Relaxed structures: SrRhZn

The outermost plane of Rh on both faces of a (100) film of SrRhZn was replaced by Co, Cu or Ru. The film has 12 atoms in its cell. They relaxed, at the in-plane lattice that an earlier step gave it.

A (100) film of SrRhZn, about 9 Å thick (on the ordered crystal's own axes), relaxed in PBEsol (GPAW):
12
Lattice="4.4947 0 0 0 6.7873 0 0 0 19.742" pbc="T T F"
Sr 2.247 1.887 6.357
Zn 2.247 5.561 6.469
Rh 0 6.591 6.749
Zn 0 1.176 8.763
Sr 0 4.659 8.796
Rh 2.247 6.785 8.752
Sr 2.247 2.128 10.946
Rh 0 0.003 10.99
Zn 2.247 5.611 10.979
Rh 2.247 0.196 12.993
Zn 0 1.226 13.273
Sr 0 4.901 13.385

A (100) film of SrRhZn, about 9 Å thick (on the ordered crystal's own axes), relaxed in rVV10 (our DFT code):
12
Lattice="4.4947 0 0 0 6.7873 0 0 0 19.742" pbc="T T F"
Sr 2.247 1.909 6.235
Zn 2.247 5.504 6.345
Rh 0 6.622 6.657
Zn 0 1.237 8.728
Rh 2.247 6.769 8.726
Sr 0 4.651 8.762
Rh 0 0.019 11.016
Sr 2.247 2.136 10.98
Zn 2.247 5.55 11.014
Rh 2.247 0.165 13.085
Zn 0 1.284 13.397
Sr 0 4.878 13.507

A (100) film of SrRhZn, about 9 Å thick (on the ordered crystal's own axes), relaxed in r2SCAN (our DFT code):
12
Lattice="4.4947 0 0 0 6.7873 0 0 0 19.742" pbc="T T F"
Sr 2.247 1.894 6.297
Zn 2.247 5.559 6.455
Rh 0 6.582 6.715
Zn 0 1.158 8.741
Rh 2.247 6.775 8.748
Sr 0 4.658 8.786
Rh 0 0.012 10.994
Sr 2.247 2.13 10.956
Zn 2.247 5.629 11.001
Rh 2.247 0.205 13.027
Zn 0 1.228 13.287
Sr 0 4.893 13.445

A (100) film of SrRhZn, about 9 Å thick (on the ordered crystal's own axes), with Co for the outermost Rh, relaxed in PBEsol (GPAW):
12
Lattice="4.4947 0 0 0 6.7873 0 0 0 19.9914" pbc="T T F"
Sr 2.247 1.909 6.532
Zn 2.247 5.617 6.643
Co 0 6.538 7.027
Rh 2.247 0.01 8.871
Zn 0 1.179 8.883
Sr 0 4.646 8.93
Sr 2.247 2.142 11.061
Zn 2.247 5.609 11.108
Rh 0 6.778 11.12
Co 2.247 0.249 12.964
Zn 0 1.17 13.348
Sr 0 4.879 13.46

A (100) film of SrRhZn, about 9 Å thick (on the ordered crystal's own axes), with Co for the outermost Rh, relaxed in rVV10 (our DFT code):
12
Lattice="4.4947 0 0 0 6.7873 0 0 0 19.9914" pbc="T T F"
Sr 2.247 1.928 6.414
Zn 2.247 5.578 6.521
Co 0 6.573 6.938
Zn 0 1.241 8.847
Rh 2.247 6.778 8.837
Sr 0 4.639 8.899
Sr 2.247 2.148 11.092
Zn 2.247 5.546 11.145
Rh 0 0.009 11.154
Co 2.247 0.214 13.054
Zn 0 1.209 13.47
Sr 0 4.859 13.578

A (100) film of SrRhZn, about 9 Å thick (on the ordered crystal's own axes), with Co for the outermost Rh, relaxed in r2SCAN (our DFT code):
12
Lattice="4.4947 0 0 0 6.7873 0 0 0 19.9914" pbc="T T F"
Sr 2.247 1.924 6.476
Zn 2.247 5.62 6.629
Co 0 6.53 6.986
Zn 0 1.157 8.854
Sr 0 4.651 8.927
Rh 2.247 6.784 8.868
Rh 0 0.004 11.123
Sr 2.247 2.136 11.064
Zn 2.247 5.63 11.137
Co 2.247 0.257 13.005
Zn 0 1.167 13.363
Sr 0 4.863 13.515

A (100) film of SrRhZn, about 9 Å thick (on the ordered crystal's own axes), with Cu for the outermost Rh, relaxed in PBEsol (GPAW):
12
Lattice="4.4947 0 0 0 6.7873 0 0 0 19.9914" pbc="T T F"
Sr 2.247 2.01 6.521
Zn 2.247 5.569 6.709
Cu 0 6.634 6.885
Rh 2.247 0.053 8.876
Zn 0 1.204 8.894
Sr 0 4.636 8.95
Sr 2.247 2.151 11.042
Zn 2.247 5.584 11.097
Rh 0 6.735 11.115
Cu 2.247 0.153 13.106
Zn 0 1.218 13.283
Sr 0 4.777 13.47

A (100) film of SrRhZn, about 9 Å thick (on the ordered crystal's own axes), with Cu for the outermost Rh, relaxed in rVV10 (our DFT code):
12
Lattice="4.4947 0 0 0 6.7873 0 0 0 19.9914" pbc="T T F"
Sr 2.247 1.995 6.399
Zn 2.247 5.465 6.613
Cu 0 6.655 6.757
Rh 2.247 0.019 8.85
Zn 0 1.277 8.843
Sr 0 4.643 8.917
Sr 2.247 2.145 11.075
Zn 2.247 5.51 11.149
Rh 0 6.768 11.142
Cu 2.247 0.132 13.235
Zn 0 1.322 13.378
Sr 0 4.792 13.593

A (100) film of SrRhZn, about 9 Å thick (on the ordered crystal's own axes), with Cu for the outermost Rh, relaxed in r2SCAN (our DFT code):
12
Lattice="4.4947 0 0 0 6.7873 0 0 0 19.9914" pbc="T T F"
Sr 2.247 1.997 6.438
Zn 2.247 5.551 6.682
Cu 0 6.628 6.859
Rh 2.247 0.039 8.851
Zn 0 1.18 8.884
Sr 0 4.634 8.939
Sr 2.247 2.153 11.053
Zn 2.247 5.608 11.107
Rh 0 6.748 11.141
Cu 2.247 0.16 13.132
Zn 0 1.236 13.309
Sr 0 4.79 13.554

A (100) film of SrRhZn, about 9 Å thick (on the ordered crystal's own axes), with Ru for the outermost Rh, spin-polarized, relaxed in PBEsol (GPAW):
12
Lattice="4.4947 0 0 0 6.7873 0 0 0 19.9914" pbc="T T F"
Sr 2.247 2.155 5.76
Zn 2.247 6.078 7.139
Ru 0 0.775 7.626
Rh 2.247 1.381 8.542
Sr 0 3.985 8.474
Zn 2.247 6.008 9.905
Zn 0 0.779 10.087
Rh 0 5.406 11.449
Sr 2.247 2.802 11.517
Ru 2.247 6.012 12.366
Zn 0 0.709 12.852
Sr 0 4.632 14.232

A (100) film of SrRhZn, about 9 Å thick (on the ordered crystal's own axes), with Ru for the outermost Rh, spin-polarized, relaxed in rVV10 (our DFT code):
12
Lattice="4.4947 0 0 0 6.7873 0 0 0 19.9914" pbc="T T F"
Sr 2.247 2.37 5.621
Zn 2.247 6.074 6.843
Ru 0 0.827 7.426
Rh 2.247 1.351 8.45
Sr 0 4.058 8.456
Zn 0 0.764 9.96
Zn 2.247 6.023 10.031
Sr 2.247 2.729 11.535
Rh 0 5.437 11.541
Ru 2.247 5.96 12.565
Zn 0 0.713 13.148
Sr 0 4.418 14.371

A (100) film of SrRhZn, about 9 Å thick (on the ordered crystal's own axes), with Ru for the outermost Rh, spin-polarized, relaxed in r2SCAN (our DFT code) (doubtful):
12
Lattice="4.4947 0 0 0 6.7873 0 0 0 19.9914" pbc="T T F"
Sr 2.247 2.413 5.662
Zn 2.247 6.151 6.865
Ru 0 0.871 7.454
Rh 2.247 1.309 8.452
Sr 0 4.101 8.48
Zn 0 0.678 9.916
Zn 2.247 6.109 10.075
Sr 2.247 2.687 11.512
Rh 0 5.479 11.539
Ru 2.247 5.916 12.538
Zn 0 0.636 13.127
Sr 0 4.375 14.329
